Relaxed surfaces of Zr3N4 (I-43d)

Miller indices refer to the conventional cell with roughly a = 6.8 Å. A slab's termination, or an adsorbate's site, needn't be the most stable one. Unless it was free, the lattice is the bulk crystal's, which may come from another functional.

A (100) slab (32 N and 24 Zr atoms), relaxed in r2SCAN with the first 21 atoms held:
56
Lattice="6.7767 0 0 0 6.7767 0 0 0 28.5534" pbc="T T F"
Zr 0.847 0 12.144
Zr 5.93 3.388 12.144
N 1.256 4.644 12.583
N 5.521 5.521 12.583
Zr 3.388 5.083 12.991
N 2.95 0.438 13.4
N 3.827 2.95 13.4
Zr 5.083 0.847 13.838
Zr 1.694 2.541 13.838
N 0.438 0.438 14.277
N 6.338 2.95 14.277
Zr 0 5.083 14.685
N 2.133 4.644 15.094
N 4.644 5.521 15.094
Zr 2.541 0 15.532
Zr 4.235 3.388 15.532
N 4.644 1.256 15.971
N 2.133 2.133 15.971
Zr 0 1.694 16.379
N 6.338 3.827 16.788
N 0.438 6.338 16.788
N 5.905 2.732 7.721
Zr 6.594 4.538 8.03
N 1.976 4.727 8.397
N 4.665 5.246 8.402
Zr 3.866 3.189 8.62
Zr 2.632 6.736 8.891
N 2.013 2.018 9.106
N 4.456 1.086 9.373
Zr 6.592 1.732 9.475
N 0.379 6.449 9.956
N 6.452 3.799 10.109
Zr 5.116 5.857 10.343
Zr 1.714 4.207 10.457
N 3.851 3.697 10.786
N 2.89 6.23 10.936
Zr 3.411 1.639 11.31
N 5.529 1.29 11.807
N 1.311 2.104 11.796
Zr 5.103 5.926 17.149
Zr 1.689 4.276 17.152
N 3.815 3.862 17.665
N 2.958 6.294 17.65
Zr 3.366 1.687 17.892
N 5.468 1.304 18.448
N 1.282 2.115 18.455
Zr 6.032 3.472 18.986
Zr 0.703 6.715 19.122
N 5.471 5.61 19.444
N 1.278 4.544 19.491
Zr 3.387 5.095 19.546
N 2.771 0.4 20.182
N 4.025 2.999 20.224
Zr 4.888 1.037 20.427
Zr 1.857 2.378 20.432
N 0.079 1.453 20.859

A (100) slab (32 N and 24 Zr atoms), relaxed in r2SCAN:
56
Lattice="6.7767 0 0 0 6.7767 0 0 0 28.5534" pbc="T T F"
Zr 1.07 6.384 7.662
N 5.733 6.062 7.841
N 1.632 4.571 7.974
Zr 3.927 5.109 8.431
N 3.057 0.354 8.587
N 3.893 3.009 8.857
Zr 5.188 1.157 9.05
Zr 1.815 2.589 9.168
N 0.611 0.448 9.585
N 6.473 2.936 9.664
Zr 0.051 5.021 10.09
N 4.702 5.413 10.422
N 2.148 4.646 10.558
Zr 2.637 6.754 10.789
Zr 4.25 3.356 10.958
N 4.741 1.176 11.154
N 2.211 2.131 11.291
Zr 0.074 1.676 11.662
N 0.436 6.333 12.135
N 6.363 3.799 12.16
Zr 1.718 4.238 12.604
Zr 5.117 5.939 12.572
N 2.986 6.345 12.962
N 3.84 3.804 13.073
Zr 3.345 1.655 13.461
N 5.492 1.258 13.808
N 1.257 2.123 13.852
Zr 5.937 3.355 14.253
Zr 0.84 6.743 14.3
N 1.285 4.646 14.745
N 5.52 5.512 14.701
Zr 3.432 5.043 15.092
N 2.937 0.416 15.48
N 3.79 2.957 15.592
Zr 5.059 0.85 15.95
Zr 1.659 2.55 15.982
N 0.413 0.411 16.393
N 6.341 2.945 16.419
Zr 6.703 5.065 16.892
N 4.566 5.519 17.262
N 2.035 4.565 17.4
Zr 2.527 6.745 17.595
Zr 4.14 3.365 17.765
N 4.629 1.258 17.995
N 2.075 2.024 18.131
Zr 6.725 1.633 18.463
N 0.303 6.324 18.89
N 6.166 3.836 18.968
Zr 4.961 5.977 19.386
Zr 1.588 4.545 19.504
N 2.884 6.397 19.696
N 3.72 3.742 19.966
Zr 2.85 1.721 20.123
N 5.145 1.183 20.579
N 1.044 2.673 20.713
Zr 5.706 2.996 20.891

A (100) slab (32 N and 24 Zr atoms), relaxed in r2SCAN with the first 21 atoms held:
56
Lattice="6.7767 0 0 0 6.7767 0 0 0 28.1448" pbc="T T F"
Zr 2.541 0 11.735
Zr 4.235 3.388 11.735
N 4.644 1.256 12.174
N 2.133 2.133 12.174
Zr 0 1.694 12.583
N 6.338 3.827 12.991
N 0.438 6.338 12.991
Zr 1.694 4.235 13.43
Zr 5.083 5.93 13.43
N 3.827 3.827 13.868
N 2.95 6.338 13.868
Zr 3.388 1.694 14.277
N 5.521 1.256 14.685
N 1.256 2.133 14.685
Zr 0.847 0 15.124
Zr 5.93 3.388 15.124
N 1.256 4.644 15.562
N 5.521 5.521 15.562
Zr 3.388 5.083 15.971
N 2.95 0.438 16.379
N 3.827 2.95 16.379
Zr 3.388 1.694 7.751
N 5.472 1.392 7.952
N 1.305 1.996 7.952
Zr 6.236 3.405 8.344
Zr 0.541 6.76 8.344
N 1.293 4.707 8.727
N 5.484 5.458 8.727
Zr 3.388 5.083 9.242
N 3.02 0.444 9.564
N 3.756 2.945 9.564
Zr 5.065 0.893 10.037
Zr 1.711 2.496 10.037
N 0.474 0.415 10.428
N 6.303 2.973 10.428
Zr 0 5.083 10.885
N 2.136 4.652 11.296
N 4.641 5.513 11.296
Zr 5.051 0.871 16.778
Zr 1.725 2.517 16.778
N 0.407 0.463 17.204
N 6.37 2.925 17.204
Zr 0 5.083 17.554
N 2.114 4.69 18.078
N 4.663 5.475 18.078
Zr 2.653 0.091 18.688
Zr 4.124 3.297 18.688
N 4.695 1.195 18.982
N 2.081 2.194 18.982
Zr 0 1.694 19.138
N 6.263 3.772 19.733
N 0.514 6.393 19.733
Zr 1.543 4.421 20.054
Zr 5.234 5.744 20.054
N 3.627 4.401 20.574
N 3.15 5.764 20.574

A (211) slab (32 N and 24 Zr atoms), relaxed in r2SCAN with the first 22 atoms held:
56
Lattice="5.8688 0 0 0 9.5837 0 0 0 25.7571" pbc="T T F"
Zr 0.489 0.599 10.97
Zr 3.423 4.193 10.97
N 1.703 5.412 11.65
N 4.637 8.964 11.65
Zr 5.38 6.589 11.662
Zr 2.445 7.787 11.662
Zr 3.423 1.198 12.008
Zr 0.489 3.594 12.008
N 1.703 0 12.724
N 4.637 4.792 12.724
N 5.616 1.776 13.033
N 2.681 3.016 13.033
N 0.759 7.188 13.391
N 3.694 7.188 13.391
Zr 2.445 5.391 13.737
Zr 5.38 8.985 13.737
N 3.659 0.62 14.416
Zr 1.467 1.797 14.429
Zr 4.402 2.995 14.429
N 0.725 4.172 14.416
Zr 5.38 5.99 14.774
Zr 2.445 8.386 14.774
N 2.352 1.459 7.685
N 5.286 3.332 7.685
N 5.825 6.902 7.994
N 2.89 7.473 7.994
Zr 4.615 5.199 8.248
Zr 1.681 9.177 8.248
Zr 4.127 1.91 8.652
Zr 1.193 2.881 8.652
N 5.665 0.479 8.86
N 2.731 4.313 8.86
Zr 1.614 6.213 9.132
Zr 4.548 8.162 9.132
N 5.584 4.822 10.078
N 2.65 9.554 10.078
N 3.676 6.587 10.39
N 0.742 7.789 10.39
N 1.699 2.425 10.714
N 4.633 2.367 10.714
N 0.739 0.06 15.532
N 3.674 4.732 15.532
N 1.732 6.515 15.823
N 4.666 7.861 15.823
Zr 4.3 0.455 16.587
N 2.758 2.336 16.596
N 5.692 2.456 16.596
Zr 1.365 4.336 16.587
Zr 3.373 6.685 17.166
Zr 0.438 7.69 17.166
N 5.479 5.59 17.293
N 2.544 8.786 17.293
Zr 1.268 0.957 17.413
Zr 4.202 3.835 17.413
N 2.654 4.994 18.135
N 5.589 9.381 18.135

A (321) slab (48 N and 36 Zr atoms), relaxed in r2SCAN with the first 29 atoms held:
84
Lattice="5.8688 0 0 -1.9563 14.6393 0 0 0 26.8044" pbc="T T F"
Zr 1.467 13.724 11.583
Zr 0.489 1.438 12.036
N 1.703 3.291 12.028
N -0.253 12.413 12.06
Zr -0.489 4.444 12.262
Zr 0.489 8.104 12.262
N -1.197 9.934 12.262
N 1.738 9.934 12.262
Zr 2.445 5.62 12.489
N 4.637 6.778 12.699
N 3.659 14.098 12.699
N 2.681 0.677 12.933
Zr 3.423 11.633 12.941
N 4.637 2.479 12.965
Zr 3.423 8.496 13.394
Zr 0.489 10.849 13.847
N 1.703 12.702 13.839
N 1.703 7.184 13.871
Zr 2.445 2.876 14.073
N 0.759 4.705 14.073
N 3.694 4.705 14.073
Zr -0.489 13.855 14.073
Zr 4.402 0.392 14.3
N 0.725 1.55 14.51
N -0.253 8.87 14.51
N 2.681 10.088 14.745
Zr -0.489 6.405 14.753
N -1.231 11.89 14.777
Zr 5.38 3.268 15.205
N 4.916 2.018 7.745
N 3.532 13.748 8.368
Zr 4.361 3.845 8.561
N -0.218 5.55 8.648
Zr 3.851 0.281 8.656
N 2.728 6.128 8.75
Zr 2.634 11.862 8.691
Zr 0.664 1.672 8.946
N 2.468 2.829 8.996
N 1.898 9.816 9.074
Zr 1.421 7.695 9.283
N -1.312 11.179 9.403
N 0.897 12.926 9.394
Zr 1.45 4.683 9.621
Zr 4.391 6.548 10.091
N -0.271 3.077 10.203
N -0.378 8.455 10.199
Zr -1.283 13.341 10.255
N 1.786 0.571 10.45
N 4.679 0.603 10.478
Zr 3.471 9.686 10.546
Zr 0.416 10.785 10.471
N 3.655 4.691 10.934
N 2.774 12.029 10.916
Zr 3.359 2.335 11.089
N 2.627 7.727 11.083
N 0.719 5.91 11.212
N 3.732 1.972 15.61
Zr 2.407 5.536 15.616
N 3.641 7.42 15.732
Zr 1.508 8.586 15.829
Zr 2.621 12.182 15.755
N 0.655 14.095 15.995
N 1.668 3.507 16.261
N 3.639 14.082 16.303
Zr 4.459 9.483 16.397
N 0.789 6.612 16.503
N 0.826 10.813 16.479
N 4.675 4.844 16.571
Zr 1.126 1.26 16.683
Zr -0.386 12.507 17
N 3.702 11.284 17.452
Zr 3.859 0.032 17.586
Zr 3.435 3.2 17.568
N 5.429 2.359 17.677
Zr 4.217 6.668 17.8
N -0.273 8.54 17.814
Zr 0.482 4.375 17.91
N 2.64 8.676 17.896
N 2.534 1.466 18.221
N 2.482 5.394 18.161
Zr 1.949 10.705 18.252
N 1.228 12.78 18.333
Zr 1.18 7.222 18.541
N -0.284 5.856 19.127

A (110) slab (48 N and 36 Zr atoms), relaxed in r2SCAN:
84
Lattice="6.7767 0 0 0 9.5837 0 0 0 29.3755" pbc="T T F"
Zr 6.082 3.271 7.643
N 4.879 7.304 8.05
N 1.188 2.579 8.051
Zr 0.134 6.978 8.215
Zr 3.214 1.973 8.457
N 3.794 4.011 8.55
N 5.371 1.688 8.665
N 2.101 6.38 8.726
N 6.378 4.827 8.844
N 0.319 8.921 8.762
Zr 4.895 8.96 9.291
N 2.848 0.137 9.382
Zr 1.696 4.383 9.351
Zr 4.299 5.913 9.432
Zr 0.663 1.09 9.754
Zr 1.818 7.825 10.39
N 2.933 2.48 10.51
N 6.466 7.144 10.465
Zr 5.091 3.036 10.624
N 3.903 7.785 10.957
N 5.485 0.656 11.092
N 0.379 3.105 11.088
N 2.077 5.4 11.183
N 4.661 4.869 11.496
N 1.201 0.016 11.667
Zr 3.318 0.657 11.689
Zr 6.742 5.464 11.8
Zr 5.98 8.442 12.188
Zr 2.499 3.623 12.319
Zr 3.451 6.546 12.692
Zr 0.018 1.807 12.886
N 4.656 2.449 12.876
N 1.335 7.204 12.883
N 5.54 6.57 13.42
N 3.829 8.978 13.444
N 2.13 1.762 13.478
N 0.458 4.182 13.559
N 6.333 0.006 14.085
N 3.017 4.802 14.05
Zr 1.707 8.971 14.067
Zr 5.092 4.192 14.22
Zr 4.255 1.198 14.688
Zr 1.011 5.99 14.688
Zr 5.092 7.788 15.156
N 6.333 2.39 15.291
Zr 1.707 3.009 15.309
N 3.017 7.177 15.326
N 0.458 7.798 15.817
N 2.13 0.634 15.898
N 3.829 3.002 15.931
N 5.54 5.409 15.956
Zr 0.018 0.589 16.49
N 1.335 4.776 16.493
N 4.656 9.531 16.5
Zr 3.451 5.434 16.684
Zr 2.499 8.356 17.056
Zr 5.98 3.538 17.188
Zr 6.742 6.516 17.576
Zr 3.318 1.739 17.686
N 1.201 2.38 17.709
N 4.661 7.111 17.88
N 2.077 6.579 18.193
N 5.485 1.74 18.283
N 0.379 8.874 18.287
N 3.903 4.195 18.419
Zr 5.091 8.944 18.752
N 6.466 4.835 18.911
N 2.933 9.5 18.865
Zr 1.818 4.155 18.986
Zr 0.663 1.306 19.622
Zr 4.299 6.066 19.943
N 2.848 2.259 19.994
Zr 1.696 7.596 20.025
Zr 4.895 3.019 20.084
N 6.378 7.153 20.532
N 0.319 3.059 20.613
N 2.101 5.6 20.649
N 5.371 0.708 20.71
N 3.794 7.968 20.825
Zr 3.214 0.423 20.919
Zr 0.134 5.002 21.161
N 4.879 4.675 21.326
N 1.188 9.4 21.325
Zr 6.082 8.708 21.733

A (310) slab (40 N and 30 Zr atoms), relaxed in r2SCAN with the first 26 atoms held:
70
Lattice="6.7767 0 0 -3.3883 10.7149 0 0 0 25.4565" pbc="T T F"
N 2.95 2.42 10.733
Zr 0.847 3.75 10.714
N -2.133 7.778 10.733
Zr 5.083 1.875 10.982
N 0.438 5.912 10.973
Zr 3.388 9.911 10.982
N -1.256 10.16 11.528
Zr 2.541 6.965 11.786
N 5.521 3.769 12.044
Zr 1.694 1.339 12.59
Zr 3.388 4.018 12.59
N 0.438 8.017 12.599
N 6.338 0.794 12.839
N 4.644 6.152 12.839
N 1.256 3.492 12.876
N 2.95 8.849 12.876
Zr 0.847 10.179 12.857
N 3.827 1.626 13.116
Zr 0 5.625 13.125
Zr -1.694 8.304 13.125
N 2.133 5.874 13.671
Zr -0.847 2.679 13.929
N -1.256 10.198 14.187
N 3.827 3.731 14.742
Zr 1.694 7.768 14.733
Zr 3.388 10.447 14.733
Zr -0.935 5.089 7.734
N 2.006 1.75 7.921
N 3.884 5.921 8.116
Zr 0.024 2.104 8.316
N 1.162 4.161 8.483
N 4.66 1.333 8.597
N -0.316 6.75 8.639
Zr -2.235 8.05 8.642
N -0.378 9.346 8.644
Zr 1.63 10.035 8.557
Zr 3.265 3.226 8.72
N -3.028 10.087 8.798
Zr 1.848 6.071 8.955
N 5.445 3.815 9.323
Zr 2.366 0.468 9.456
N 2.154 8.047 9.844
N 0.373 1.63 10.396
Zr -1.716 5.59 10.547
Zr 0.087 8.258 10.456
N 2.947 5.104 10.699
N 1.311 10.429 10.716
Zr 4.233 5.897 14.933
N 1.138 1.816 15.002
N -0.476 4.542 15.037
N -0.479 7.173 15.011
N 1.321 9.901 14.998
Zr 3.326 1.275 15.291
N 3.766 8.056 15.334
Zr 1.733 3.998 15.383
N 5.428 1.607 15.963
N 2.159 5.955 16.235
Zr -1.097 8.999 16.305
Zr 4.937 3.503 16.723
Zr 0.08 6.099 16.839
N 2.833 2.805 16.914
N -3.097 10.104 17.008
N 2.947 0.132 17.061
Zr 1.549 10.24 17.14
Zr 1.015 1.73 17.151
N 4.675 5.914 17.218
N 1.085 8.232 17.182
Zr 3.177 7.476 17.31
N 0.183 3.676 17.414
N -1.534 7.169 17.767

A (411) slab (56 N and 42 Zr atoms), relaxed in r2SCAN with the first 37 atoms held:
98
Lattice="9.5837 0 0 -4.7918 10.165 0 0 0 26.4159" pbc="T T F"
N 2.396 0.963 11.315
Zr 0.599 2.259 11.308
N -0.62 4.099 11.493
Zr 1.198 5.365 11.507
N 1.776 9.182 11.493
Zr 6.589 3.388 11.707
N 0 7.215 11.728
N -2.396 8.305 12.113
Zr -0.599 9.6 12.106
N 5.412 1.276 12.292
Zr 3.594 2.541 12.306
N 3.016 6.358 12.292
Zr 7.787 0.565 12.506
N 4.792 4.392 12.527
N -2.396 5.481 12.912
Zr 5.391 6.777 12.905
N 1.776 3.535 13.09
N 4.172 8.617 13.09
Zr -3.594 9.883 13.105
N 0 1.568 13.325
Zr 1.797 7.906 13.304
N 7.188 2.658 13.711
Zr -0.599 3.953 13.704
N 3.016 0.711 13.889
N 0.62 5.793 13.889
Zr -1.198 7.059 13.903
Zr 2.995 5.083 14.103
N 0 8.909 14.124
Zr 5.391 1.129 14.502
N 2.396 9.999 14.509
N 4.172 2.97 14.688
Zr 5.99 4.235 14.702
N -3.016 8.052 14.688
Zr 1.797 2.259 14.902
N 4.792 6.086 14.923
N 2.396 7.175 15.308
Zr 4.193 8.471 15.301
N 3.198 2.95 7.717
N 7.039 2.167 8.202
N -4.027 8.915 8.211
Zr 5.196 3.362 8.295
N -3.286 10.11 8.256
N 4.338 5.32 8.419
Zr 1.986 4.63 8.63
Zr 5.841 6.814 8.55
Zr 9.038 0.463 8.789
N 2.501 9.376 9.002
Zr 2.675 1.605 9.073
N 0.579 2.402 9.127
Zr -1.237 3.471 9.203
N -1.822 7.395 9.198
N 0.019 5.422 9.273
Zr 0.442 7.71 9.602
N 2.316 6.51 9.782
Zr 6.082 0.713 9.862
N 6.598 4.64 9.861
N -0.528 9.713 9.9
N 4.723 2.656 10.132
Zr -2.86 9.065 10.156
N 2.374 3.821 10.514
Zr 4.17 5.172 10.563
N 5.319 7.038 10.591
Zr 3.408 8.246 10.567
N 7.79 1.874 10.767
Zr -1.763 6.097 10.831
N 4.764 10.058 10.835
Zr 8.353 1.454 15.45
N 0.611 0.188 15.584
N -1.789 5.212 15.618
N 0.037 3.212 15.711
Zr -1.882 9.581 15.656
Zr 0.665 5.593 16.065
N 2.422 4.302 16.217
Zr 1.165 8.758 16.21
N 6.563 2.372 16.371
N 4.738 0.341 16.481
N -0.532 7.453 16.453
Zr 3.669 5.961 16.893
Zr -3.014 6.939 16.874
Zr 4.347 2.85 16.977
N 5.364 4.718 17.134
N 2.966 9.68 17.078
N 2.385 1.65 17.225
Zr -1.975 4.226 17.439
N 4.64 7.78 17.488
Zr 0.903 3.09 17.708
N -2.43 9.049 17.736
Zr -4.289 10.082 17.69
N 1.91 6.738 17.912
N 0.022 4.912 18.027
Zr 6.798 1.135 18.104
N -0.764 1.915 18.061
Zr 3.92 0.205 18.444
N -2.175 6.117 18.487
Zr -0.323 7.004 18.467
Zr 2.832 8.319 18.708
N 4.988 1.938 18.779
N 0.796 9.106 18.802
